Relaxed crystal structures

PbHfO3 (Pnma), relaxed in r2SCAN:
{"group": "Pnma", "cell": {"a": 5.817, "b": 8.208, "c": 5.821}, "sites": [["Pb", "4c", 0.0093, 0.25, 0.4926], ["Hf", "4a", 0, 0, 0], ["O", "4c", 0.4944, 0.25, 0.565], ["O", "8d", 0.2219, 0.5353, 0.7217]]}

PbHfO3 (Pnma), relaxed in PBEsol:
{"group": "Pnma", "cell": {"a": 5.797, "b": 8.184, "c": 5.791}, "sites": [["Pb", "4c", 0.017, 0.25, 0.4944], ["Hf", "4a", 0, 0, 0], ["O", "4c", 0.4909, 0.25, 0.567], ["O", "8d", 0.2184, 0.5353, 0.7182]]}

ScSbO3 (Pnma), relaxed in r2SCAN:
{"group": "Pnma", "cell": {"a": 6, "b": 7.916, "c": 5.406}, "sites": [["Sb", "4c", 0.0182, 0.25, 0.4846], ["Sc", "4a", 0, 0, 0], ["O", "4c", 0.4657, 0.25, 0.6446], ["O", "8d", 0.1837, 0.5606, 0.6567]]}

NaUO3 (Pnma), relaxed in r2SCAN:
{"group": "Pnma", "cell": {"a": 5.909, "b": 8.274, "c": 5.761}, "sites": [["Na", "4c", 0.0357, 0.25, 0.4931], ["U", "4a", 0, 0, 0], ["O", "4c", 0.4643, 0.25, 0.5993], ["O", "8d", 0.1989, 0.5519, 0.6961]]}

AcAgO3 (Pnma), relaxed in r2SCAN:
{"group": "Pnma", "cell": {"a": 7.014, "b": 7.581, "c": 5.744}, "sites": [["Ac", "4c", 0.1044, 0.25, 0.4747], ["Ag", "4a", 0, 0, 0], ["O", "4c", 0.4531, 0.25, 0.6196], ["O", "8d", 0.1518, 0.5472, 0.7107]]}

NaVO3 (Pnma), relaxed in r2SCAN:
{"group": "Pnma", "cell": {"a": 5.953, "b": 9.862, "c": 4.894}, "sites": [["Na", "4a", 0, 0, 0], ["V", "4c", 0.8227, 0.25, 0.546], ["O", "4c", 0.5546, 0.25, 0.7171], ["O", "8d", 0.8301, 0.1129, 0.3575]]}

AgPaO3 (Pnma), relaxed in r2SCAN:
{"group": "Pnma", "cell": {"a": 6, "b": 8.407, "c": 5.831}, "sites": [["Ag", "4c", 0.0161, 0.25, 0.4982], ["Pa", "4a", 0, 0, 0], ["O", "4c", 0.4673, 0.25, 0.602], ["O", "8d", 0.202, 0.554, 0.6982]]}

CdTiO3 (Pnma), relaxed in r2SCAN:
{"group": "Pnma", "cell": {"a": 5.425, "b": 7.624, "c": 5.307}, "sites": [["Cd", "4c", 0.0405, 0.25, 0.4908], ["Ti", "4a", 0, 0, 0], ["O", "4c", 0.4713, 0.25, 0.5911], ["O", "8d", 0.2034, 0.5477, 0.7008]]}

NaPuO3 (Pnma), relaxed in r2SCAN:
{"group": "Pnma", "cell": {"a": 5.837, "b": 8.197, "c": 5.729}, "sites": [["Na", "4c", 0.0369, 0.25, 0.4903], ["Pu", "4a", 0, 0, 0], ["O", "4c", 0.4575, 0.25, 0.5998], ["O", "8d", 0.2104, 0.5561, 0.6913]]}

NaNpO3 (Pnma), relaxed in r2SCAN:
{"group": "Pnma", "cell": {"a": 5.818, "b": 8.288, "c": 5.812}, "sites": [["Na", "4c", 0.0302, 0.25, 0.5007], ["Np", "4a", 0, 0, 0], ["O", "4c", 0.4587, 0.25, 0.5936], ["O", "8d", 0.2113, 0.5526, 0.6753]]}
